Relaxed surfaces of KCuO2 (Pnma)

Miller indices refer to the conventional cell with roughly a = 8.7 Å, b = 5.4 Å, c = 6.4 Å. A slab's termination, or an adsorbate's site, needn't be the most stable one. Unless it was free, the lattice is the bulk crystal's, which may come from another functional.

A (101) slab (12 Cu, 12 K and 24 O atoms), relaxed in r2SCAN+U:
48
Lattice="5.3916 0 0 0 10.5065 0 0 0 29.3158" pbc="T T F"
K 1.348 7.576 7.925
K 1.348 2.871 8.277
O 0.034 5.234 8.625
O 2.661 5.234 8.625
O 2.709 9.363 9.242
O 5.379 9.363 9.242
Cu 1.348 0.005 9.597
Cu 4.044 0.05 9.563
Cu 4.044 5.324 9.801
Cu 1.348 5.33 9.886
O 0.016 1.198 9.965
O 2.68 1.198 9.965
O 2.732 5.411 11.063
O 5.356 5.411 11.063
K 4.044 7.961 11.293
K 4.044 2.892 11.604
K 1.348 0.59 12.638
K 1.348 6.108 13.181
O 0.027 8.699 13.436
O 2.669 8.699 13.436
O 2.72 2.407 14.053
O 5.368 2.407 14.053
Cu 4.044 8.717 14.628
Cu 1.348 3.441 14.657
Cu 4.044 3.506 14.659
Cu 1.348 8.737 14.688
O 0.024 4.54 15.263
O 2.672 4.54 15.263
O 2.722 8.754 15.88
O 5.365 8.754 15.88
K 4.044 0.839 16.135
K 4.044 6.357 16.678
K 1.348 4.056 17.712
K 1.348 9.493 18.023
O 0.036 1.537 18.253
O 2.66 1.537 18.253
Cu 4.044 1.617 19.43
O 2.712 5.75 19.351
O 5.376 5.75 19.351
Cu 1.348 1.623 19.515
Cu 4.044 6.942 19.719
Cu 1.348 6.897 19.753
O 0.013 8.091 20.074
O 2.683 8.091 20.074
O 2.73 1.713 20.691
O 5.357 1.713 20.691
K 4.044 4.076 21.038
K 4.044 9.878 21.391

A (111) slab (12 Cu, 12 K and 24 O atoms), relaxed in r2SCAN+U:
48
Lattice="8.1083 0 0 3.5851 9.483 0 0 0 25.7278" pbc="T T F"
O 7.177 2.598 7.995
O 4.847 7.823 8.235
O 9.651 6.705 8.4
Cu 5.548 2.493 8.451
K 9.375 3.872 8.495
Cu 3.251 7.278 8.451
K 7.399 8.305 8.695
O 3.824 2.966 8.794
K 7.987 0.615 9.531
K 5.352 5.374 9.509
O 5.276 1.152 9.609
Cu 3.602 1.693 10.09
O 7.82 5.92 10.152
Cu 9.519 6.541 10.214
O 3.131 7.153 10.234
O 1.927 2.124 10.628
O 3.516 0.412 11.373
Cu 1.839 0.84 11.933
Cu 7.665 5.662 11.947
O 5.982 4.971 11.978
O 9.357 6.336 12.014
K 5.736 2.058 12.316
O 8.271 1.315 12.448
K 3.809 6.719 12.738
K 1.653 3.696 12.99
O 5.299 9.101 13.28
K 7.833 8.358 13.412
O 4.212 4.08 13.713
O 7.587 5.445 13.75
Cu 0.037 0.093 13.795
Cu 5.905 4.754 13.781
O 6.469 0.521 14.355
O 3.535 8.292 15.1
O 2.33 3.263 15.494
Cu 4.05 3.875 15.513
O 5.749 4.496 15.576
Cu 9.968 8.722 15.638
O 8.294 9.264 16.119
K 1.997 0.318 16.197
K 8.218 5.042 16.219
O 9.745 7.449 16.933
K 6.17 2.111 17.033
K 4.195 6.544 17.233
Cu 2.211 3.138 17.276
O 3.919 3.711 17.328
Cu 8.022 7.923 17.277
O 8.722 2.593 17.493
O 6.393 7.818 17.733

A (212) slab (20 Cu, 20 K and 40 O atoms), relaxed in r2SCAN+U:
80
Lattice="10.5065 0 0 3.4908 11.8645 0 0 0 26.9376" pbc="T T F"
K 6.38 10.708 7.853
O 8.755 9.223 8.011
K 11.114 10.646 8.179
O 4.54 8.902 8.506
O 2.72 5.959 8.557
Cu 3.333 7.54 8.556
Cu 8.631 7.519 8.594
O 8.501 5.848 8.872
O 8.759 11.625 9.077
O 12.726 8.71 9.339
Cu 3.463 10.051 9.445
O 4.624 11.423 9.625
Cu 8.664 9.93 9.7
K 3.02 3.74 9.908
K 6.021 6.829 9.917
K 11.11 6.519 10.044
O 5.422 2.283 10.197
K 7.862 3.667 10.234
O 8.57 8.188 10.256
O 12.803 11.112 10.342
Cu 10.489 0.636 10.549
Cu 5.259 0.557 10.713
O 1.172 1.986 10.79
O 5.455 4.698 11.263
O 8.608 10.705 11.336
O 9.394 1.651 11.589
Cu 10.554 3.045 11.747
Cu 5.342 2.987 11.871
O 11.629 4.505 11.854
K 6.08 11.798 12.064
K 2.865 8.742 12.226
O 5.222 1.25 12.391
O 5.35 7.221 12.367
K 11.144 11.645 12.446
O 9.401 4.025 12.77
K 7.875 8.585 12.765
Cu 5.322 5.478 12.9
Cu 10.486 5.484 12.894
O 11.617 6.91 12.957
O 5.284 9.642 13.418
O 5.256 3.766 13.519
O 9.43 6.498 13.98
Cu 5.218 7.93 14.037
Cu 10.561 7.924 14.043
K 2.666 4.823 14.172
O 11.646 9.383 14.168
O 1.828 0.293 14.547
K 9.903 1.763 14.492
O 5.191 6.187 14.57
K 7.675 4.666 14.712
K 4.461 1.61 14.874
O 9.418 8.903 15.084
Cu 5.199 10.422 15.067
Cu 10.494 10.363 15.191
O 11.653 11.758 15.348
O 1.932 2.703 15.602
O 5.086 8.71 15.675
O 9.369 11.422 16.148
Cu 1.791 0.987 16.225
Cu 7.068 0.908 16.388
O 8.244 2.296 16.596
O 1.971 5.22 16.682
K 13.185 9.742 16.704
O 5.118 11.125 16.741
K 9.937 6.889 16.894
K 4.519 6.579 17.021
K 7.521 9.668 17.029
Cu 1.877 3.478 17.237
O 5.917 1.985 17.313
Cu 7.078 3.357 17.492
O 8.321 4.698 17.599
O 1.782 1.783 17.861
O 12.546 7.56 18.066
Cu 1.91 5.889 18.344
O 6.001 4.506 18.432
Cu 7.208 5.869 18.382
O 7.821 7.449 18.38
K 9.933 2.762 18.759
O 1.786 4.185 18.927
K 4.16 2.7 19.085

A (102) slab (16 Cu, 16 K and 32 O atoms), relaxed in r2SCAN+U with the first 26 atoms held:
64
Lattice="5.3916 0 0 0 18.2076 0 0 0 27.596" pbc="T T F"
Cu 1.348 8.049 11.445
Cu 4.044 8.105 11.472
O 0.026 13.321 11.678
O 2.67 13.321 11.678
K 1.348 15.917 11.668
K 4.044 5.144 12.257
O 0.026 8.982 12.282
O 2.67 8.982 12.282
Cu 1.348 13.119 12.915
Cu 4.044 13.146 12.858
K 1.348 2.913 13.516
O 2.722 17.282 13.491
O 5.366 17.282 13.491
K 4.044 10.348 14.105
O 2.722 12.944 14.095
O 5.366 12.944 14.095
Cu 4.044 0.009 14.328
Cu 1.348 18.159 14.301
O 0.026 5.224 14.533
O 2.67 5.224 14.533
K 1.348 7.82 14.524
O 0.026 0.886 15.137
O 2.67 0.886 15.137
K 4.044 15.255 15.112
Cu 4.044 5.049 15.714
Cu 1.348 5.022 15.77
K 1.348 1.923 7.138
O 0.015 17.975 7.525
O 2.68 17.975 7.525
Cu 1.348 17.282 8.539
Cu 4.044 17.311 8.498
O 0.031 3.536 8.917
O 2.665 3.536 8.917
K 1.348 5.86 8.869
O 2.719 16.632 9.571
O 5.368 16.632 9.571
K 4.044 14.436 9.7
Cu 4.044 3.133 10.029
Cu 1.348 3.101 10.099
O 2.717 7.155 10.672
O 5.37 7.155 10.672
K 1.348 10.983 10.956
O 2.728 2.759 11.243
O 5.359 2.759 11.243
K 4.044 0.281 11.257
O 2.715 8.937 16.49
O 5.372 8.937 16.49
K 1.348 12.976 16.453
K 4.044 2.392 16.802
O 2.723 4.803 16.942
O 5.365 4.803 16.942
Cu 1.348 9.938 17.178
Cu 4.044 9.994 17.155
K 1.348 17.788 17.244
O 0.017 15.617 17.365
O 2.678 15.617 17.365
O 0.011 11.003 17.797
O 2.685 11.003 17.797
K 4.044 6.995 17.894
Cu 1.348 15.037 18.489
Cu 4.044 15.061 18.452
O 2.709 14.426 19.5
O 5.378 14.426 19.5
K 4.044 12.228 19.736

A (011) slab (12 Cu, 12 K and 24 O atoms), relaxed in r2SCAN+U:
48
Lattice="8.1083 0 0 0 8.5855 0 0 0 26.2465" pbc="T T F"
O 3.147 0.215 7.842
O 7.201 4.078 7.842
K 1.292 5.424 7.901
K 5.347 7.454 7.901
Cu 5.585 4.316 8.293
Cu 1.531 8.563 8.293
O 3.884 4.953 8.419
O 7.938 7.925 8.419
O 1.273 0.615 9.948
O 5.327 3.677 9.948
Cu 3.638 4.332 10.121
Cu 7.692 8.546 10.121
K 3.866 1.255 10.174
K 7.92 3.038 10.174
O 1.939 4.893 10.418
O 5.993 7.986 10.418
O 7.591 0.622 11.812
O 3.537 3.671 11.812
K 5.748 5.571 11.973
K 1.694 7.307 11.973
Cu 5.904 0.028 12.132
Cu 1.85 4.265 12.132
O 0.165 4.893 12.393
O 4.219 7.985 12.393
O 5.766 0.601 13.854
O 1.712 3.692 13.854
Cu 0.026 4.321 14.115
Cu 4.081 8.557 14.115
K 0.182 1.279 14.273
K 4.236 3.014 14.273
O 6.448 4.915 14.435
O 2.394 7.963 14.435
O 3.991 0.6 15.828
O 8.045 3.693 15.828
Cu 2.292 0.039 16.126
Cu 6.346 4.254 16.126
K 2.065 5.548 16.073
K 6.119 7.331 16.073
O 4.658 4.908 16.298
O 0.604 7.97 16.298
O 2.047 0.66 17.828
O 6.101 3.632 17.828
Cu 0.346 0.023 17.953
Cu 4.4 4.27 17.953
K 4.638 1.132 18.346
K 0.584 3.161 18.346
O 2.784 4.507 18.404
O 6.838 8.371 18.404
